Relaxed structures from a DFT study of Mn on Ga's site at the As core of the 30° Shockley partial in GaAs (F-43m)

They can include metastable forms and reference structures, such as a clean host or a free molecule. Learned potentials proposed many of the starting structures, and made any amorphous part.

The defect in the dipole's cell (As288Ga287Mn, charge -1, net moment 3.1 μB), relaxed in r2SCAN:
576
Lattice="21.4436 -19.6645 0.9696 20.3312 19.6645 -0.8532 0 0 16.0337" pbc="T T T"
As 12.493 9.403 -0.357
Ga 28.726 10.23 -0.286
As 17.196 6.132 -0.185
As 24.153 6.124 -0.152
Ga 19.515 6.941 -0.152
Ga 26.458 6.94 -0.204
As 19.489 9.395 -0.161
As 26.429 9.39 -0.208
Ga 14.825 10.212 -0.231
Ga 21.805 10.208 -0.154
As 14.851 12.674 -0.202
Ga 24.218 3.672 -0.1
As 21.808 12.661 -0.114
Ga 17.181 13.485 -0.128
Ga 24.121 13.479 -0.139
As 24.146 15.928 -0.054
As 17.241 15.941 -0.039
Ga 19.57 16.774 -0.01
As 12.995 -0.463 0.058
Ga 12.992 -2.923 0.239
Ga 26.858 -2.859 0.236
As 29.295 -6.937 0.407
Ga 10.738 -6.319 0.43
As 10.767 -3.918 0.412
As 31.641 -3.584 0.398
Ga 31.622 -6.067 0.499
As 8.395 -7.005 0.6
Ga 6.117 -2.901 0.742
Ga 33.997 -2.806 0.866
As 6.29 -0.483 1.127
As 41.189 -0.427 1.117
Ga 4.025 0.399 1.068
Ga 38.911 0.417 1.173
As 34.162 -0.364 1.289
As 4.261 2.859 1.254
Ga 6.646 3.609 1.409
As 6.659 6.094 1.425
Ga 34.489 3.751 1.511
As 34.528 6.192 1.538
Ga 8.99 6.921 1.575
Ga 11.328 10.253 1.621
As 9.656 -0.646 1.688
As 11.427 2.801 1.708
As 32.189 2.997 1.679
As 13.691 6.128 1.722
Ga 29.909 6.998 1.673
As 29.895 9.434 1.692
Ga 13.737 3.667 1.795
As 27.622 6.135 1.792
Ga 16.015 6.943 1.804
As 15.999 9.401 1.786
As 22.965 9.392 1.845
Ga 18.323 10.211 1.84
Ga 25.276 10.208 1.807
As 25.274 12.657 1.843
As 18.439 2.858 1.902
As 25.381 2.856 1.91
Ga 20.747 3.672 1.915
Ga 27.678 3.68 1.852
As 20.683 6.126 1.86
Ga 22.994 6.939 1.853
As 18.334 12.668 1.879
Ga 20.654 13.484 1.898
As 23.216 -0.421 2.044
As 30.04 -0.407 1.955
Ga 11.822 0.373 2.003
Ga 18.601 0.408 2.038
Ga 25.516 0.402 2.008
As 20.694 15.939 1.986
Ga 23.007 16.773 1.968
As 16.321 -0.419 2.053
As 18.728 -16.785 2.219
Ga 21.045 -15.958 2.194
As 21.043 -3.686 2.18
Ga 16.421 -2.872 2.18
Ga 23.355 -2.873 2.188
As 21.111 -13.502 2.264
Ga 16.501 -12.668 2.315
Ga 23.436 -12.689 2.283
As 16.504 -10.219 2.329
As 23.454 -10.231 2.3
Ga 18.814 -9.406 2.29
As 18.791 -6.953 2.263
As 25.77 -6.963 2.313
Ga 14.169 -6.166 2.317
Ga 21.103 -6.14 2.253
As 14.137 -3.717 2.251
As 28.05 -3.679 2.285
Ga 30.37 -2.82 2.323
Ga 11.89 -9.465 2.44
Ga 25.783 -9.424 2.353
As 11.886 -7.037 2.439
Ga 28.094 -6.137 2.383
Ga 9.594 -3.026 2.354
Ga 32.167 0.657 2.382
As 30.452 -10.262 2.492
As 32.791 -6.933 2.538
Ga 7.249 -6.182 2.63
As 7.264 -3.745 2.7
Ga 35.132 -6.15 2.761
As 35.186 -3.691 2.85
Ga 37.541 -2.889 2.945
As 2.775 -0.428 2.99
Ga 0.511 0.425 3.043
As 37.781 -0.436 3.164
Mn 7.791 0.122 3.203
Ga 35.5 0.369 3.26
As 7.844 2.7 3.398
As 35.615 2.857 3.467
Ga 10.151 3.59 3.645
As 10.178 6.078 3.6
Ga 33.381 6.998 3.564
Ga 31.084 3.852 3.694
As 31.052 6.266 3.682
Ga 12.496 6.937 3.7
As 12.498 9.412 3.651
Ga 28.739 10.23 3.719
As 14.939 2.857 3.836
As 28.841 2.864 3.844
As 17.194 6.129 3.824
Ga 26.465 6.952 3.802
As 19.489 9.394 3.846
As 26.435 9.401 3.8
Ga 14.826 10.223 3.778
As 14.846 12.686 3.81
As 21.916 2.854 3.932
Ga 17.253 3.675 3.885
Ga 24.217 3.672 3.909
As 24.16 6.126 3.856
Ga 19.512 6.939 3.857
Ga 21.804 10.209 3.853
As 21.808 12.662 3.89
Ga 17.177 13.49 3.887
Ga 24.121 13.482 3.859
As 24.148 15.932 3.937
Ga 15.128 0.409 4.023
Ga 22.053 0.401 4.039
Ga 28.911 0.383 3.98
As 17.229 15.946 3.984
Ga 19.557 16.777 4.007
As 12.856 -0.441 4.074
As 19.758 -0.415 4.056
As 26.626 -0.421 4.056
As 22.186 -16.782 4.192
Ga 17.578 -15.962 4.24
Ga 24.531 -15.966 4.214
As 17.575 -3.687 4.197
As 24.531 -3.694 4.218
Ga 12.959 -2.893 4.234
Ga 19.875 -2.868 4.173
As 17.642 -13.504 4.305
As 24.595 -13.506 4.289
Ga 19.955 -12.685 4.275
As 19.969 -10.227 4.294
Ga 15.35 -9.406 4.344
Ga 22.288 -9.415 4.298
As 15.327 -6.959 4.323
As 22.268 -6.958 4.27
Ga 17.63 -6.138 4.267
Ga 24.589 -6.149 4.3
Ga 26.848 -2.867 4.254
Ga 26.939 -12.712 4.372
As 13.049 -10.232 4.435
As 26.959 -10.241 4.371
As 29.299 -6.937 4.413
Ga 10.71 -6.194 4.426
As 10.69 -3.758 4.395
As 31.657 -3.583 4.403
Ga 29.29 -9.414 4.47
Ga 31.628 -6.068 4.505
As 8.401 -6.994 4.605
Ga 6.109 -2.86 4.738
Ga 34.036 -2.845 4.861
Ga 32.25 0.652 4.866
As 6.159 -0.409 4.984
Ga 3.918 0.438 4.992
As 41.146 -0.422 5.156
Ga 38.86 0.414 5.223
As 4.25 2.88 5.242
As 34.371 -0.431 5.288
Ga 6.653 3.632 5.324
As 6.657 6.109 5.414
Ga 34.51 3.756 5.49
As 34.537 6.196 5.546
As 9.317 -0.518 5.634
As 32.227 2.978 5.643
Ga 8.996 6.917 5.571
Ga 11.328 10.253 5.629
As 11.411 2.807 5.699
As 13.686 6.125 5.73
Ga 29.906 7.015 5.713
As 29.893 9.451 5.715
Ga 13.724 3.661 5.806
Ga 27.671 3.688 5.831
As 27.619 6.144 5.801
Ga 16.01 6.941 5.812
As 15.999 9.4 5.792
Ga 18.324 10.209 5.848
Ga 25.273 10.212 5.814
As 25.266 12.661 5.848
As 30.238 -0.35 5.95
As 18.434 2.859 5.911
As 25.375 2.858 5.92
Ga 20.744 3.671 5.925
As 20.682 6.125 5.868
Ga 22.994 6.94 5.859
As 22.963 9.392 5.852
As 18.34 12.666 5.884
Ga 20.66 13.487 5.904
As 16.283 -0.414 6.049
Ga 11.562 0.356 5.999
Ga 18.575 0.407 6.039
Ga 25.48 0.403 6.046
As 20.709 15.942 5.989
Ga 23.025 16.779 5.966
As 23.191 -0.423 6.07
As 18.716 -16.787 6.232
Ga 21.036 -15.958 6.205
As 21.038 -3.687 6.195
Ga 16.397 -2.866 6.186
Ga 23.349 -2.875 6.201
As 21.109 -13.502 6.274
Ga 16.507 -12.663 6.322
Ga 23.435 -12.686 6.29
As 16.506 -10.214 6.342
As 23.457 -10.227 6.307
Ga 18.815 -9.403 6.302
As 18.788 -6.951 6.277
As 25.78 -6.955 6.32
Ga 14.155 -6.142 6.324
Ga 21.1 -6.141 6.266
As 14.106 -3.693 6.254
As 28.075 -3.661 6.29
Ga 30.4 -2.784 6.322
Ga 11.877 -9.42 6.443
Ga 25.786 -9.418 6.358
As 11.86 -6.981 6.427
Ga 28.107 -6.124 6.389
Ga 9.497 -2.852 6.367
As 30.453 -10.265 6.499
As 32.789 -6.933 6.55
Ga 7.236 -6.169 6.624
As 7.232 -3.731 6.695
Ga 35.127 -6.148 6.782
As 35.172 -3.688 6.886
Ga 37.522 -2.878 6.968
As 2.811 -0.421 6.989
Ga 0.542 0.423 7.049
Ga 7.502 0.353 7.03
As 37.699 -0.418 7.222
Ga 35.406 0.445 7.347
As 7.796 2.806 7.372
As 35.6 2.902 7.487
Ga 10.169 3.577 7.645
As 10.166 6.07 7.611
Ga 33.374 7.001 7.568
Ga 31.087 3.734 7.68
As 31.072 6.186 7.679
Ga 12.489 6.931 7.708
As 12.496 9.408 7.66
Ga 28.727 10.258 7.725
As 14.928 2.856 7.843
As 28.814 2.888 7.842
As 17.191 6.129 7.832
Ga 26.46 6.95 7.812
As 26.432 9.403 7.807
Ga 14.827 10.215 7.786
As 14.854 12.677 7.816
Ga 28.998 0.443 7.914
As 21.912 2.853 7.942
Ga 17.243 3.673 7.893
Ga 24.217 3.674 7.918
As 24.154 6.128 7.865
Ga 19.51 6.939 7.865
As 19.489 9.395 7.855
Ga 21.805 10.211 7.861
As 21.811 12.667 7.899
Ga 17.184 13.487 7.891
Ga 24.123 13.492 7.868
As 24.156 15.945 7.949
As 26.699 -0.409 8.031
Ga 15.065 0.402 8.011
As 17.247 15.943 7.982
Ga 19.577 16.776 8.013
As 12.774 -0.42 8.052
As 19.721 -0.416 8.069
Ga 22.021 0.399 8.056
As 22.192 -16.782 8.196
Ga 24.532 -15.957 8.212
As 17.553 -3.681 8.205
As 24.542 -3.688 8.223
Ga 12.915 -2.866 8.238
Ga 19.857 -2.868 8.182
Ga 17.58 -15.958 8.256
As 17.644 -13.5 8.314
As 24.596 -13.5 8.296
Ga 19.957 -12.684 8.285
As 19.974 -10.227 8.302
Ga 22.292 -9.414 8.307
As 15.309 -6.95 8.33
As 22.275 -6.957 8.277
Ga 17.616 -6.135 8.276
Ga 24.596 -6.145 8.306
Ga 26.86 -2.859 8.254
Ga 26.938 -12.708 8.37
As 13.031 -10.214 8.438
As 26.959 -10.239 8.376
Ga 15.339 -9.401 8.352
As 29.297 -6.938 8.423
Ga 10.691 -6.143 8.423
As 10.639 -3.708 8.382
As 31.643 -3.584 8.415
Ga 29.29 -9.415 8.476
Ga 31.624 -6.067 8.516
As 8.389 -6.971 8.605
Ga 6.128 -2.869 8.748
Ga 33.998 -2.807 8.885
As 6.237 -0.418 8.994
Ga 3.974 0.421 9.004
As 41.195 -0.426 9.162
Ga 38.916 0.414 9.207
As 4.235 2.875 9.248
As 34.166 -0.365 9.312
Ga 6.608 3.657 9.345
As 6.65 6.126 9.421
Ga 34.492 3.749 9.527
As 34.531 6.191 9.551
Ga 8.994 6.92 9.581
Ga 11.329 10.252 9.638
As 11.411 2.798 9.716
As 32.192 2.997 9.695
As 13.685 6.127 9.74
Ga 29.91 7.011 9.686
As 29.89 9.451 9.703
As 9.402 -0.541 9.791
Ga 13.718 3.664 9.813
As 27.624 6.143 9.807
Ga 16.01 6.941 9.821
As 16 9.401 9.803
Ga 25.271 10.212 9.822
As 18.423 2.856 9.919
As 25.383 2.858 9.926
Ga 20.736 3.667 9.933
Ga 27.68 3.685 9.867
As 20.677 6.122 9.877
Ga 22.989 6.938 9.87
As 22.962 9.391 9.861
Ga 18.324 10.213 9.857
As 18.342 12.671 9.896
As 25.265 12.661 9.856
Ga 20.663 13.49 9.915
As 30.044 -0.407 9.971
Ga 18.529 0.403 10.049
Ga 25.519 0.404 10.023
As 20.717 15.946 10.005
Ga 23.038 16.782 9.984
As 16.218 -0.411 10.061
As 23.22 -0.422 10.056
Ga 11.595 0.351 10.073
As 18.73 -16.787 10.238
Ga 21.046 -15.959 10.212
As 21.042 -3.688 10.194
Ga 16.371 -2.861 10.195
Ga 23.354 -2.875 10.204
As 21.113 -13.503 10.282
Ga 16.504 -12.667 10.331
Ga 23.437 -12.688 10.301
As 16.506 -10.217 10.343
As 23.457 -10.23 10.317
Ga 18.816 -9.406 10.306
As 18.791 -6.953 10.277
As 25.772 -6.963 10.329
Ga 14.138 -6.13 10.333
Ga 21.103 -6.142 10.27
As 14.073 -3.679 10.258
As 28.052 -3.68 10.302
Ga 30.371 -2.82 10.34
Ga 11.864 -9.39 10.449
Ga 25.784 -9.423 10.366
As 11.831 -6.938 10.44
Ga 28.096 -6.138 10.399
Ga 9.515 -2.851 10.426
Ga 32.17 0.656 10.4
As 30.453 -10.263 10.508
As 32.793 -6.933 10.556
Ga 7.235 -6.176 10.636
As 7.25 -3.743 10.708
Ga 35.134 -6.15 10.779
As 35.189 -3.691 10.869
Ga 37.546 -2.89 10.966
As 2.856 -0.419 11.017
Ga 7.56 0.385 11.022
Ga 0.569 0.417 11.076
As 37.787 -0.437 11.194
Ga 35.505 0.367 11.283
As 7.781 2.834 11.373
As 35.62 2.856 11.484
Ga 10.157 3.586 11.64
As 10.165 6.075 11.624
Ga 33.377 7.007 11.565
Ga 31.085 3.854 11.707
As 31.051 6.269 11.694
Ga 12.49 6.93 11.719
As 12.495 9.407 11.67
Ga 28.737 10.233 11.733
As 17.187 6.124 11.841
Ga 26.464 6.953 11.817
As 26.432 9.403 11.815
Ga 14.826 10.22 11.796
As 14.848 12.685 11.827
As 14.921 2.85 11.854
As 21.914 2.852 11.945
As 28.842 2.865 11.859
Ga 17.242 3.668 11.906
Ga 24.216 3.671 11.924
As 24.158 6.126 11.871
Ga 19.507 6.937 11.875
As 19.488 9.393 11.863
Ga 21.806 10.211 11.87
As 21.816 12.667 11.908
Ga 17.181 13.49 11.904
Ga 24.131 13.489 11.88
As 19.748 -0.418 12.044
Ga 22.047 0.399 12.041
Ga 28.913 0.383 11.994
As 17.24 15.947 12.002
As 24.174 15.944 11.964
Ga 19.573 16.778 12.025
As 12.734 -0.435 12.147
As 26.629 -0.422 12.069
Ga 15.044 0.399 12.067
As 22.194 -16.785 12.209
Ga 24.531 -15.964 12.228
As 17.563 -3.686 12.195
As 24.533 -3.697 12.232
Ga 19.866 -2.869 12.18
Ga 17.583 -15.964 12.259
As 17.646 -13.505 12.32
As 24.596 -13.505 12.308
Ga 19.959 -12.688 12.294
As 19.972 -10.23 12.31
Ga 22.291 -9.417 12.317
As 15.319 -6.955 12.32
As 22.271 -6.961 12.285
Ga 24.592 -6.152 12.317
Ga 17.624 -6.138 12.274
Ga 12.924 -2.878 12.278
Ga 26.849 -2.868 12.269
Ga 26.934 -12.702 12.383
As 13.041 -10.219 12.421
As 26.958 -10.235 12.387
Ga 15.347 -9.402 12.351
As 29.3 -6.937 12.431
As 31.657 -3.583 12.42
Ga 29.291 -9.414 12.487
Ga 10.674 -6.131 12.47
Ga 31.628 -6.068 12.522
As 10.626 -3.672 12.46
As 8.387 -6.99 12.617
Ga 6.161 -2.898 12.761
Ga 34.035 -2.845 12.877
Ga 32.247 0.654 12.883
As 6.35 -0.441 12.998
Ga 4.061 0.412 13.027
As 41.184 -0.423 13.183
Ga 38.888 0.414 13.244
As 34.366 -0.431 13.305
As 4.251 2.872 13.26
Ga 6.608 3.671 13.363
As 6.651 6.134 13.433
Ga 34.51 3.758 13.5
As 34.535 6.197 13.549
Ga 8.994 6.922 13.595
Ga 11.328 10.254 13.647
As 11.382 2.785 13.734
As 32.226 2.979 13.658
Ga 29.904 7.01 13.727
As 29.891 9.444 13.728
Ga 13.716 3.643 13.826
Ga 27.67 3.686 13.845
As 13.676 6.111 13.752
As 27.617 6.141 13.815
Ga 16.005 6.933 13.83
As 15.997 9.394 13.809
Ga 25.27 10.202 13.833
As 18.438 2.856 13.924
As 25.375 2.856 13.934
Ga 20.746 3.67 13.94
As 20.682 6.123 13.884
Ga 22.993 6.936 13.875
As 22.961 9.388 13.87
Ga 18.323 10.207 13.864
As 25.26 12.649 13.872
As 18.343 12.665 13.902
Ga 20.665 13.487 13.922
As 16.316 -0.423 14.033
As 30.237 -0.35 13.967
Ga 18.6 0.405 14.034
As 20.721 15.944 14.008
Ga 23.043 16.78 13.992
As 23.191 -0.425 14.074
Ga 25.48 0.401 14.056
Ga 21.048 -15.963 14.227
As 21.038 -3.688 14.201
Ga 16.41 -2.874 14.196
Ga 23.349 -2.876 14.212
Ga 11.632 0.368 14.214
As 18.726 -16.786 14.252
As 21.113 -13.505 14.294
Ga 16.507 -12.664 14.333
Ga 23.44 -12.692 14.314
As 16.506 -10.216 14.348
As 23.459 -10.231 14.328
Ga 18.815 -9.405 14.313
As 18.789 -6.953 14.284
As 25.78 -6.959 14.339
Ga 14.163 -6.163 14.334
Ga 21.1 -6.142 14.278
As 14.122 -3.715 14.255
As 28.074 -3.661 14.306
Ga 30.399 -2.784 14.338
Ga 11.881 -9.447 14.439
Ga 25.788 -9.423 14.382
As 11.87 -7.014 14.414
Ga 28.106 -6.125 14.406
As 30.453 -10.262 14.519
As 32.789 -6.933 14.567
Ga 9.534 -3.022 14.583
Ga 7.235 -6.211 14.652
As 7.23 -3.778 14.743
Ga 35.128 -6.148 14.797
As 35.172 -3.688 14.901
Ga 37.522 -2.878 14.98
As 2.905 -0.424 15.027
Ga 0.611 0.414 15.069
Ga 7.343 0.392 15.13
As 9.542 -0.635 15.213
As 37.697 -0.417 15.228
Ga 35.404 0.449 15.359
As 7.762 2.826 15.39
As 35.598 2.908 15.501
As 10.157 6.067 15.637
Ga 33.377 6.985 15.576
Ga 10.158 3.575 15.677
Ga 31.084 3.731 15.695
As 31.071 6.181 15.694
Ga 12.485 6.925 15.729
Ga 28.993 0.441 15.931
As 14.948 2.852 15.861
As 28.811 2.886 15.858
Ga 17.258 3.679 15.909
As 26.693 -0.41 16.047
Ga 15.231 0.411 16.039
As 21.916 2.851 15.957
As 19.743 -0.418 16.071
Ga 22.036 0.398 16.065
As 22.207 -16.787 16.22
As 17.571 -3.691 16.212
As 24.539 -3.688 16.238
Ga 19.871 -2.87 16.193
Ga 17.58 -15.956 16.27
Ga 24.548 -15.975 16.25
As 17.641 -13.498 16.329
As 24.602 -13.514 16.32
Ga 19.955 -12.683 16.301
As 19.971 -10.226 16.317
Ga 22.29 -9.413 16.323
As 15.323 -6.968 16.337
As 22.273 -6.956 16.292
Ga 17.626 -6.143 16.287
Ga 24.594 -6.145 16.323
Ga 26.943 -12.72 16.41
As 13.038 -10.238 16.439
As 26.96 -10.247 16.402
Ga 15.344 -9.416 16.363
Ga 29.288 -9.414 16.497
